Relaxed structures from a DFT study of these cases:
- (1,3-cyclohexadiene)(p-cymene)ruthenium adsorbed on bare W(110)
- the reaction Ru(cymene)(chd) → RuC16H20* + H* + H* (in which further bonds part too; Ru(cymene)(chd) = (1,3-cyclohexadiene)(p-cymene)ruthenium) on bare W(110)

They can include metastable forms and reference structures, such as a clean host or a free molecule. Learned potentials proposed many of the starting structures, and made any amorphous part.

A slab (C16H22RuW64), relaxed in r2SCAN+rVV10 with the first 32 atoms held:
103
Lattice="10.9511 0 0 -3.6504 10.3248 0 0 0 30" pbc="T T F"
W 0.913 1.291 6
W 3.65 1.291 6
W 6.388 1.291 6
W 9.126 1.291 6
W 0 3.872 6
W 2.738 3.872 6
W 5.476 3.872 6
W 8.213 3.872 6
W -0.913 6.453 6
W 1.825 6.453 6
W 4.563 6.453 6
W 7.301 6.453 6
W -1.825 9.034 6
W 0.913 9.034 6
W 3.65 9.034 6
W 6.388 9.034 6
W 0 0 8.235
W 2.738 0 8.235
W 5.476 0 8.235
W 8.213 0 8.235
W -0.913 2.581 8.235
W 1.825 2.581 8.235
W 4.563 2.581 8.235
W 7.301 2.581 8.235
W -1.825 5.162 8.235
W 0.913 5.162 8.235
W 3.65 5.162 8.235
W 6.388 5.162 8.235
W -2.738 7.744 8.235
W 0 7.744 8.235
W 2.738 7.744 8.235
W 5.476 7.744 8.235
W 6.384 9.014 10.433
W 0.904 1.276 10.484
W 3.631 1.308 10.506
W 6.378 1.296 10.459
W 9.125 1.28 10.473
W 0.022 3.862 10.503
W 2.735 3.885 10.483
W 5.462 3.878 10.484
W 8.219 3.87 10.47
W -0.894 6.441 10.477
W 1.844 6.446 10.493
W 4.575 6.453 10.481
W 7.317 6.455 10.465
W -1.832 9.033 10.486
W 0.901 9.039 10.473
W 3.647 9.032 10.467
W 5.447 0.003 12.607
W 7.295 2.544 12.607
W -1.788 5.138 12.635
W 6.48 5.14 12.647
W -0.003 7.721 12.629
W 8.212 7.724 12.625
W 2.715 7.764 12.641
W 5.482 7.779 12.632
W 4.517 10.321 12.615
W 7.235 10.262 12.639
W 1.832 2.563 12.744
W 4.543 2.596 12.674
W 10.03 2.556 12.684
W 0.919 5.16 12.737
W 3.737 5.244 12.741
W -0.889 10.305 12.718
C 0.29 1.424 14.176
C 1.716 1.205 14.497
H 1.071 4.512 14.536
H 2.022 0.098 14.609
C 5.227 5.255 14.562
H 6.347 5.538 14.616
C 4.412 6.485 14.618
H 5.873 2.341 14.693
H 9.519 2.718 14.698
H 5.053 7.42 14.712
H 2.223 8.153 14.654
Ru 2.663 4.027 14.918
C -0.638 2.058 15.194
C 4.897 4.149 15.489
C 3.271 6.475 15.547
H 9.681 1.264 15.606
C 2.3 1.997 15.599
C 5.841 2.994 15.6
H 6.871 3.346 15.736
C 2.431 7.715 15.67
H 0.527 6.683 15.807
H 4.165 9.029 15.91
H 3.231 1.607 16.006
H 0.455 8.422 16.119
H -0.366 3.933 16.249
C -0.007 2.901 16.311
C 1.05 7.519 16.278
H 5.573 2.335 16.428
C 1.5 2.88 16.371
C 3.212 8.814 16.399
H 2.625 9.736 16.396
C 3.153 5.497 16.547
C 4.012 4.366 16.565
H -0.383 2.51 17.264
H 2.432 5.629 17.343
H 1.875 3.128 17.361
H 3.985 3.676 17.402
H 1.107 7.344 17.355
H 3.403 8.522 17.435

A slab (C16H22RuW64), relaxed in r2SCAN+rVV10 with the first 32 atoms held:
103
Lattice="10.9511 0 0 -3.6504 10.3248 0 0 0 30" pbc="T T F"
W 0.913 1.291 6
W 3.65 1.291 6
W 6.388 1.291 6
W 9.126 1.291 6
W 0 3.872 6
W 2.738 3.872 6
W 5.476 3.872 6
W 8.213 3.872 6
W -0.913 6.453 6
W 1.825 6.453 6
W 4.563 6.453 6
W 7.301 6.453 6
W -1.825 9.034 6
W 0.913 9.034 6
W 3.65 9.034 6
W 6.388 9.034 6
W 0 0 8.235
W 2.738 0 8.235
W 5.476 0 8.235
W 8.213 0 8.235
W -0.913 2.581 8.235
W 1.825 2.581 8.235
W 4.563 2.581 8.235
W 7.301 2.581 8.235
W -1.825 5.162 8.235
W 0.913 5.162 8.235
W 3.65 5.162 8.235
W 6.388 5.162 8.235
W -2.738 7.744 8.235
W 0 7.744 8.235
W 2.738 7.744 8.235
W 5.476 7.744 8.235
W 1.835 6.477 10.449
W 0.904 1.294 10.52
W 3.629 1.295 10.492
W 6.382 1.291 10.475
W 9.133 1.262 10.468
W 0.002 3.863 10.498
W 2.731 3.872 10.48
W 5.475 3.87 10.471
W 8.228 3.862 10.489
W -0.91 6.449 10.482
W 7.316 6.443 10.475
W 4.569 6.452 10.473
W -1.837 9.046 10.481
W 0.904 9.046 10.472
W 3.645 9.033 10.476
W 6.39 9.025 10.458
W 5.47 0.017 12.636
W 4.538 2.608 12.643
W 7.274 2.556 12.623
W 0.976 5.224 12.621
W 3.693 5.174 12.62
W 5.47 7.732 12.6
W 8.212 7.731 12.619
W 0.002 7.752 12.614
W 2.737 7.766 12.627
W 4.557 10.321 12.616
W 2.739 0.017 12.652
W 9.992 2.54 12.731
W 6.405 5.132 12.651
W 9.085 5.138 12.703
W 7.276 10.318 12.737
W 1.841 2.624 12.761
C 0.692 3.938 14.377
C -0.821 3.827 14.454
H 1.031 5.037 14.599
H -1.315 4.831 14.699
H -0.35 9.047 14.831
H -2.766 8.067 14.908
Ru 0.292 1.162 15.172
H 5.834 8.766 15.231
H 2.41 2.973 15.32
C 1.314 3.029 15.407
C 9.84 2.82 15.54
C -2.979 8.991 15.462
H 8.797 2.496 15.56
C 6.626 9.325 15.717
C -0.498 9.155 15.935
H 4.09 0.79 16.023
H 7.889 0.22 16.109
H -1.055 7.052 16.119
C -1.904 9.638 16.12
H 1.553 9.753 16.085
H 0.674 7.372 16.26
C 0.577 10.109 16.428
C -0.318 7.751 16.522
C 6.295 10.317 16.658
C -0.646 3.485 16.848
C 0.893 3.558 16.792
H -1.086 4.49 16.901
H 1.252 4.589 16.908
C 8.513 0.242 17.007
C 1.405 0.335 17.03
C 0.066 0.615 17.352
H 2.194 0.864 17.549
H 8.379 1.205 17.5
H 0.604 10.161 17.521
H 1.36 2.979 17.591
H -0.411 7.77 17.612
H -1.007 2.961 17.733
H 4.503 9.786 17.683
H -0.15 1.33 18.13

A slab (C16H22RuW64), relaxed in r2SCAN+rVV10 with the first 32 atoms held:
103
Lattice="10.9511 0 0 -3.6504 10.3248 0 0 0 30" pbc="T T F"
W 0.913 1.291 6
W 3.65 1.291 6
W 6.388 1.291 6
W 9.126 1.291 6
W 0 3.872 6
W 2.738 3.872 6
W 5.476 3.872 6
W 8.213 3.872 6
W -0.913 6.453 6
W 1.825 6.453 6
W 4.563 6.453 6
W 7.301 6.453 6
W -1.825 9.034 6
W 0.913 9.034 6
W 3.65 9.034 6
W 6.388 9.034 6
W 0 0 8.235
W 2.738 0 8.235
W 5.476 0 8.235
W 8.213 0 8.235
W -0.913 2.581 8.235
W 1.825 2.581 8.235
W 4.563 2.581 8.235
W 7.301 2.581 8.235
W -1.825 5.162 8.235
W 0.913 5.162 8.235
W 3.65 5.162 8.235
W 6.388 5.162 8.235
W -2.738 7.744 8.235
W 0 7.744 8.235
W 2.738 7.744 8.235
W 5.476 7.744 8.235
W 0.909 1.288 10.471
W 3.633 1.287 10.476
W 6.376 1.303 10.477
W 9.124 1.291 10.471
W 0.014 3.86 10.483
W 2.753 3.869 10.482
W 5.463 3.881 10.483
W 8.218 3.869 10.468
W 1.835 6.443 10.483
W -0.909 6.452 10.47
W 4.572 6.46 10.469
W 7.304 6.451 10.478
W -1.82 9.027 10.481
W 0.916 9.029 10.468
W 3.653 9.035 10.47
W 6.391 9.035 10.483
W 7.319 2.569 12.613
W -1.81 5.18 12.618
W 0.885 5.19 12.639
W 6.392 5.156 12.63
W -2.729 7.746 12.644
W 0.016 7.738 12.646
W 5.479 7.749 12.624
W 2.746 7.752 12.631
W -3.642 10.321 12.62
W -0.901 10.297 12.627
W 1.84 10.295 12.623
W 4.56 10.315 12.636
W 1.837 2.571 12.75
W 10.029 2.585 12.656
W 3.641 5.182 12.734
W 4.59 2.527 12.753
C 2.092 4.3 14.549
C 3.145 2.081 14.757
H 9.929 2.186 14.776
H 6.596 4.686 14.798
H 1.221 4.932 14.841
C 1.874 2.848 14.895
C 4.493 2.708 14.989
C 3.384 4.951 14.996
H 3.101 1.039 15.075
H 0.675 0.345 15.287
H -0.67 3.91 15.257
C 4.548 4.135 15.348
H 3.352 5.98 15.339
H 5.247 2.07 15.441
C -0.604 2.867 15.562
C 5.863 4.774 15.642
C 0.799 2.418 15.928
H 5.756 5.829 15.893
C 0.806 0.923 16.213
H 9.658 2.714 16.398
H 6.375 4.253 16.456
H 1.734 0.594 16.683
Ru 3.259 3.617 16.849
H -0.021 0.669 16.878
H 1.024 2.927 16.884
H 2.206 5.841 18.173
H 3.641 1.3 18.449
C 2.563 4.844 18.423
H 4.699 5.476 18.362
H 5.455 3.038 18.484
C 3.984 4.669 18.486
C 3.349 2.341 18.569
C 4.406 3.304 18.561
H 0.629 4.114 18.98
H 1.313 1.912 19.06
C 1.659 4.045 19.341
C 2.11 2.573 19.412
H 1.658 4.501 20.339
H 2.307 2.277 20.45

A slab (C16H22RuW64), relaxed in r2SCAN+rVV10 with the first 32 atoms held:
103
Lattice="10.9511 0 0 -3.6504 10.3248 0 0 0 30" pbc="T T F"
W 0.913 1.291 6
W 3.65 1.291 6
W 6.388 1.291 6
W 9.126 1.291 6
W 0 3.872 6
W 2.738 3.872 6
W 5.476 3.872 6
W 8.213 3.872 6
W -0.913 6.453 6
W 1.825 6.453 6
W 4.563 6.453 6
W 7.301 6.453 6
W -1.825 9.034 6
W 0.913 9.034 6
W 3.65 9.034 6
W 6.388 9.034 6
W 0 0 8.235
W 2.738 0 8.235
W 5.476 0 8.235
W 8.213 0 8.235
W -0.913 2.581 8.235
W 1.825 2.581 8.235
W 4.563 2.581 8.235
W 7.301 2.581 8.235
W -1.825 5.162 8.235
W 0.913 5.162 8.235
W 3.65 5.162 8.235
W 6.388 5.162 8.235
W -2.738 7.744 8.235
W 0 7.744 8.235
W 2.738 7.744 8.235
W 5.476 7.744 8.235
W 0.917 1.285 10.481
W 3.655 1.29 10.471
W 6.386 1.294 10.475
W 9.123 1.291 10.481
W -0.011 3.865 10.465
W 2.734 3.871 10.492
W 5.461 3.882 10.494
W 8.208 3.873 10.475
W -0.907 6.447 10.476
W 1.836 6.447 10.485
W 7.303 6.449 10.47
W 4.563 6.455 10.484
W -1.819 9.03 10.475
W 0.92 9.031 10.475
W 3.654 9.044 10.467
W 6.397 9.034 10.478
W -0.001 0 12.634
W 8.208 0.01 12.626
W 1.834 2.538 12.629
W 4.57 2.568 12.643
W 7.296 2.584 12.646
W 10.027 2.584 12.623
W -1.822 5.169 12.647
W 6.404 5.158 12.64
W -2.72 7.743 12.64
W -0.004 7.748 12.648
W 5.519 7.744 12.622
W -0.906 10.308 12.641
W 1.82 10.32 12.644
W 0.906 5.177 12.655
W 2.722 7.743 12.655
W 3.64 5.174 12.77
C 2.27 5.215 14.648
H 1.145 5.521 14.602
H 2.487 7.403 14.627
C 3.134 6.447 14.696
H 5.35 8.01 14.702
H 1.822 2.28 14.987
H 0.511 3.309 15.615
C 2.461 4.211 15.71
C 4.191 6.549 15.721
H 3.355 9.151 15.737
C 1.556 3.033 15.766
C 5.055 7.778 15.769
H 4.923 9.92 16.017
H 6.944 6.762 16.123
C 4.32 9.031 16.232
H 0.669 8.212 16.438
H 6.977 8.507 16.386
C 3.67 4.234 16.456
C 4.488 5.39 16.47
C 6.371 7.607 16.51
H 1.66 2.501 16.714
H -0.457 6.005 16.935
Ru 2.374 5.974 16.9
H 3.897 3.413 17.125
H 5.319 5.415 17.163
C 1.029 7.631 17.288
H 4.148 8.972 17.309
C 0.382 6.372 17.521
H 6.199 7.463 17.581
H 2.045 9.307 18.166
C 1.037 5.551 18.481
C 1.472 8.438 18.496
H 0.71 4.536 18.678
C 2.253 6.114 19.009
H 0.587 8.832 19.012
C 2.303 7.563 19.445
H 3.347 7.889 19.449
H 2.882 5.437 19.584
H 1.951 7.656 20.482

A slab (C16H22RuW64), relaxed in r2SCAN+rVV10 with the first 32 atoms held:
103
Lattice="10.9511 0 0 -3.6504 10.3248 0 0 0 30" pbc="T T F"
W 0.913 1.291 6
W 3.65 1.291 6
W 6.388 1.291 6
W 9.126 1.291 6
W 0 3.872 6
W 2.738 3.872 6
W 5.476 3.872 6
W 8.213 3.872 6
W -0.913 6.453 6
W 1.825 6.453 6
W 4.563 6.453 6
W 7.301 6.453 6
W -1.825 9.034 6
W 0.913 9.034 6
W 3.65 9.034 6
W 6.388 9.034 6
W 0 0 8.235
W 2.738 0 8.235
W 5.476 0 8.235
W 8.213 0 8.235
W -0.913 2.581 8.235
W 1.825 2.581 8.235
W 4.563 2.581 8.235
W 7.301 2.581 8.235
W -1.825 5.162 8.235
W 0.913 5.162 8.235
W 3.65 5.162 8.235
W 6.388 5.162 8.235
W -2.738 7.744 8.235
W 0 7.744 8.235
W 2.738 7.744 8.235
W 5.476 7.744 8.235
W -1.81 9.052 10.447
W 0.915 1.293 10.471
W 3.656 1.292 10.48
W 6.393 1.278 10.464
W 9.124 1.291 10.476
W -0.015 3.883 10.481
W 2.732 3.871 10.465
W 5.475 3.856 10.464
W 8.194 3.885 10.501
W 4.578 6.448 10.487
W 7.296 6.443 10.507
W -0.919 6.461 10.479
W 1.823 6.455 10.475
W 0.922 9.032 10.481
W 3.663 9.021 10.482
W 6.395 9.028 10.478
W 0.033 0.023 12.617
W 8.232 0.019 12.619
W -0.861 2.564 12.613
W 1.829 2.583 12.649
W 4.54 2.551 12.609
W 3.616 5.133 12.593
W 0.889 5.164 12.614
W 2.746 7.737 12.635
W -2.704 7.795 12.639
W 0.006 7.755 12.635
W -0.901 10.319 12.637
W 1.842 10.323 12.639
W 7.328 2.555 12.667
W 6.3 5.094 12.748
W 9.105 5.194 12.825
W 5.514 7.76 12.763
C 7.578 4.099 14.439
H 5.402 4.757 14.494
H -1.155 4.752 14.634
H 5.314 8.746 14.56
Ru 7.457 6.735 14.75
H 7.599 3.004 14.76
H 3.285 7.541 14.823
C 6.435 4.929 14.997
C 8.7 4.976 14.969
H 7.611 9.19 15.322
C 5.722 8.1 15.423
H 3.341 5.302 15.811
H 1.721 5.981 15.937
C 3.276 7.478 15.936
C 7 8.524 15.94
H 1.345 8.446 16.048
H 2.708 9.565 16.153
C 8.573 5.571 16.267
C 2.751 6.091 16.287
C 4.708 7.709 16.364
C 6.24 4.671 16.483
C 2.351 8.577 16.455
H 5.912 3.631 16.617
H -1.482 6.007 16.702
H 5.452 5.314 16.871
C 7.575 4.946 17.214
H -1.52 8.5 17.258
C 7.287 8.481 17.332
H 2.769 5.925 17.368
H 2.296 8.55 17.546
H 7.985 4.018 17.632
H -2.243 10.055 17.622
C 5.035 7.669 17.7
C -2.336 8.98 17.805
H 7.4 5.617 18.057
C 6.31 8.028 18.186
H 4.272 7.383 18.418
H -2.198 8.802 18.872
H 6.505 7.986 19.253

A slab (C16H22RuW64), relaxed in r2SCAN+rVV10 with the first 32 atoms held:
103
Lattice="10.9511 0 0 -3.6504 10.3248 0 0 0 30" pbc="T T F"
W 0.913 1.291 6
W 3.65 1.291 6
W 6.388 1.291 6
W 9.126 1.291 6
W 0 3.872 6
W 2.738 3.872 6
W 5.476 3.872 6
W 8.213 3.872 6
W -0.913 6.453 6
W 1.825 6.453 6
W 4.563 6.453 6
W 7.301 6.453 6
W -1.825 9.034 6
W 0.913 9.034 6
W 3.65 9.034 6
W 6.388 9.034 6
W 0 0 8.235
W 2.738 0 8.235
W 5.476 0 8.235
W 8.213 0 8.235
W -0.913 2.581 8.235
W 1.825 2.581 8.235
W 4.563 2.581 8.235
W 7.301 2.581 8.235
W -1.825 5.162 8.235
W 0.913 5.162 8.235
W 3.65 5.162 8.235
W 6.388 5.162 8.235
W -2.738 7.744 8.235
W 0 7.744 8.235
W 2.738 7.744 8.235
W 5.476 7.744 8.235
W 0.911 1.289 10.485
W 3.652 1.288 10.478
W 6.39 1.289 10.47
W 9.125 1.289 10.472
W 0 3.87 10.472
W 2.736 3.863 10.471
W 5.467 3.881 10.483
W 8.202 3.879 10.48
W 1.835 6.446 10.481
W 4.567 6.445 10.487
W -0.909 6.452 10.47
W 7.298 6.461 10.482
W -1.82 9.03 10.483
W 0.913 9.033 10.472
W 3.66 9.027 10.476
W 6.391 9.038 10.466
W 0.011 0.003 12.615
W 8.21 0.003 12.638
W -0.904 2.581 12.645
W 1.819 2.58 12.63
W 4.571 2.584 12.627
W 7.323 2.561 12.623
W -1.799 5.158 12.629
W 0.904 5.154 12.63
W -2.721 7.744 12.633
W 0.006 7.734 12.647
W 2.696 7.772 12.639
W -0.907 10.32 12.646
W 1.83 10.313 12.632
W 6.443 5.134 12.749
W 3.637 5.173 12.733
W 5.473 7.714 12.692
C 3.91 6.964 14.538
H 4.769 2.546 14.661
C 6.367 6.792 14.819
H 3.009 7.561 14.823
H 4.52 9.721 14.902
C 6.245 5.311 15.041
C 3.765 5.532 14.999
C 5.17 7.637 14.999
H 7.328 7.214 15.118
C 4.932 4.681 15.175
H 7.116 4.798 15.423
H 2.808 5.211 15.384
C 5.187 9.065 15.498
H 6.196 9.479 15.466
H 2.609 3.135 15.639
C 4.784 3.224 15.571
H 6.899 2.72 15.726
C 5.988 2.684 16.332
C 3.47 2.918 16.277
H 3.43 1.854 16.516
H 4.803 9.143 16.52
H 5.814 1.638 16.588
Ru 5.103 6.262 16.734
H 6.148 3.258 17.246
H 3.385 3.496 17.199
H 7.566 6.305 18.072
H 6.185 8.403 18.203
H 2.885 5.645 18.349
C 6.515 6.211 18.338
C 4.34 7.224 18.445
C 5.753 7.421 18.363
H 3.642 8.051 18.368
C 3.948 5.843 18.476
H 4.439 3.852 19.104
H 6.718 4.199 19.057
C 6.192 5.115 19.333
C 4.675 4.879 19.396
H 6.586 5.4 20.317
H 4.303 4.995 20.422

A slab (C16H22RuW64), relaxed in r2SCAN+rVV10 with the first 32 atoms held:
103
Lattice="10.9511 0 0 -3.6504 10.3248 0 0 0 30" pbc="T T F"
W 0.913 1.291 6
W 3.65 1.291 6
W 6.388 1.291 6
W 9.126 1.291 6
W 0 3.872 6
W 2.738 3.872 6
W 5.476 3.872 6
W 8.213 3.872 6
W -0.913 6.453 6
W 1.825 6.453 6
W 4.563 6.453 6
W 7.301 6.453 6
W -1.825 9.034 6
W 0.913 9.034 6
W 3.65 9.034 6
W 6.388 9.034 6
W 0 0 8.235
W 2.738 0 8.235
W 5.476 0 8.235
W 8.213 0 8.235
W -0.913 2.581 8.235
W 1.825 2.581 8.235
W 4.563 2.581 8.235
W 7.301 2.581 8.235
W -1.825 5.162 8.235
W 0.913 5.162 8.235
W 3.65 5.162 8.235
W 6.388 5.162 8.235
W -2.738 7.744 8.235
W 0 7.744 8.235
W 2.738 7.744 8.235
W 5.476 7.744 8.235
W 0.879 1.29 10.465
W 3.649 1.293 10.475
W 6.374 1.301 10.485
W 9.116 1.28 10.47
W 0.007 3.876 10.487
W 2.74 3.876 10.496
W 5.469 3.869 10.489
W 8.232 3.851 10.501
W -0.899 6.449 10.477
W 7.311 6.445 10.465
W 1.862 6.46 10.46
W 4.575 6.46 10.463
W -1.826 9.032 10.47
W 0.916 9.034 10.475
W 3.656 9.043 10.487
W 6.392 9.027 10.475
W 6.395 5.167 12.612
W 0.043 7.745 12.616
W 2.764 7.729 12.646
W 5.508 7.713 12.629
W -0.906 10.304 12.641
W 4.57 10.306 12.628
W 7.275 10.283 12.641
W 5.424 0.019 12.656
W 1.836 2.507 12.662
W 4.548 2.571 12.708
W 7.252 2.585 12.657
W -1.816 5.177 12.667
W 0.955 5.237 12.693
W 3.66 5.174 12.695
W -2.706 7.74 12.657
W 9.992 2.501 12.821
H -2.382 9.407 13.743
H 3.08 9.41 13.713
C -0.4 4.353 14.138
C 0.489 3.197 14.378
Ru 2.576 3.755 14.729
H 8.725 5.432 14.723
C -0.245 2.059 14.928
C 9.29 2.261 15.092
H 0.264 1.135 15.197
C -1.425 4.755 15.172
H 3.142 7.214 15.273
H 8.733 1.375 15.389
H 4.968 5.468 15.46
H 5.338 3.018 15.565
H 7.749 3.641 15.703
H 4.261 0.731 15.772
C 8.837 3.536 15.781
H 0.727 6.94 15.771
C 4.408 3.431 15.945
C 4.195 4.833 15.884
H -0.983 5.431 15.912
C 2.83 6.925 16.295
H 1.35 8.482 16.337
C 2.99 5.427 16.356
C 3.437 2.559 16.512
C 1.402 7.404 16.496
C 3.697 1.094 16.637
H 2.765 0.53 16.694
C 1.999 4.552 16.836
C 2.226 3.151 16.916
H 9.077 3.469 16.851
H 1.034 4.938 17.134
H 4.829 7.314 17.08
H 3.731 8.695 17.14
H 1.419 2.512 17.253
C 3.795 7.612 17.264
H 4.28 0.883 17.539
H 1.043 7.193 17.508
H 3.547 7.368 18.301

A slab (C16H22RuW64), relaxed in r2SCAN+rVV10 with the first 32 atoms held:
103
Lattice="10.9511 0 0 -3.6504 10.3248 0 0 0 30" pbc="T T F"
W 0.913 1.291 6
W 3.65 1.291 6
W 6.388 1.291 6
W 9.126 1.291 6
W 0 3.872 6
W 2.738 3.872 6
W 5.476 3.872 6
W 8.213 3.872 6
W -0.913 6.453 6
W 1.825 6.453 6
W 4.563 6.453 6
W 7.301 6.453 6
W -1.825 9.034 6
W 0.913 9.034 6
W 3.65 9.034 6
W 6.388 9.034 6
W 0 0 8.235
W 2.738 0 8.235
W 5.476 0 8.235
W 8.213 0 8.235
W -0.913 2.581 8.235
W 1.825 2.581 8.235
W 4.563 2.581 8.235
W 7.301 2.581 8.235
W -1.825 5.162 8.235
W 0.913 5.162 8.235
W 3.65 5.162 8.235
W 6.388 5.162 8.235
W -2.738 7.744 8.235
W 0 7.744 8.235
W 2.738 7.744 8.235
W 5.476 7.744 8.235
W 3.649 1.271 10.439
W 0.917 1.293 10.466
W 6.391 1.282 10.48
W 9.125 1.286 10.483
W -0.01 3.881 10.464
W 2.744 3.871 10.477
W 5.474 3.865 10.473
W 8.202 3.884 10.489
W 4.573 6.439 10.506
W -0.916 6.458 10.478
W 1.838 6.452 10.485
W 7.297 6.474 10.478
W 0.92 9.035 10.477
W 3.661 9.026 10.482
W 6.39 9.037 10.475
W -1.818 9.051 10.475
W 2.742 0.005 12.648
W 4.511 2.525 12.602
W -0.93 2.628 12.615
W 1.787 2.602 12.595
W 0.915 5.157 12.625
W 2.76 7.736 12.639
W 1.831 10.316 12.635
W -0.007 0.028 12.721
W 7.331 2.569 12.696
W 3.67 5.123 12.736
W 6.396 5.107 12.72
W -1.829 5.203 12.658
W 0.048 7.718 12.657
W 5.477 7.73 12.716
W -2.714 7.783 12.652
W 4.559 10.323 12.654
C 4.866 3.868 14.426
C 6.364 3.833 14.529
H 4.497 2.783 14.589
H -0.329 7.155 14.638
C -2.333 9.643 14.581
H 6.722 2.766 14.695
Ru 7.06 6.856 14.675
H -1.386 10.262 14.716
H 3.541 5.635 14.75
H 8.315 0.369 14.867
C 0.109 0.08 14.96
H 0.268 1.139 15.143
C 4.028 4.763 15.317
C -2.144 8.309 15.26
C -0.72 7.847 15.436
C 7.023 4.743 15.476
H -0.03 8.685 15.558
H 3.165 4.204 15.686
H 8.066 4.527 15.69
C 6.372 9.78 15.74
H 9.494 2.214 15.838
C 8.717 0.173 15.903
H 3.817 8.747 16.162
C 6.276 5.54 16.347
H -0.631 7.188 16.306
C 7.903 7.947 16.302
C 6.614 8.568 16.364
C 8.903 1.571 16.496
C 4.781 5.42 16.482
H 7.93 2.049 16.633
C 3.981 9.721 16.629
H 3.041 10.274 16.571
H 4.336 6.396 16.699
H 8.264 7.345 17.13
H 5.885 8.172 17.058
H 6.763 5.882 17.254
H 4.593 4.805 17.374
H 9.398 1.513 17.469
H 4.223 9.577 17.686
